Relaxed surfaces of WCo3 (P-6m2)

Miller indices refer to the conventional cell with roughly a = 2.6 Å, c = 8.1 Å. A slab's termination, or an adsorbate's site, needn't be the most stable one. Unless it was free, the lattice is the bulk crystal's, which may come from another functional.

A (0001) slab (6 Co and 2 W atoms), relaxed in r2SCAN with the first 4 atoms held:
8
Lattice="2.6237 0 0 -1.3118 2.2722 0 0 0 29.2803" pbc="T T F"
W 0 0 11.484
Co 1.312 0.757 13.683
Co 0 0 15.597
Co 1.312 0.757 17.511
Co 0 0 7.399
Co 1.312 0.757 9.241
W 0 0 19.729
Co 1.312 0.757 21.799
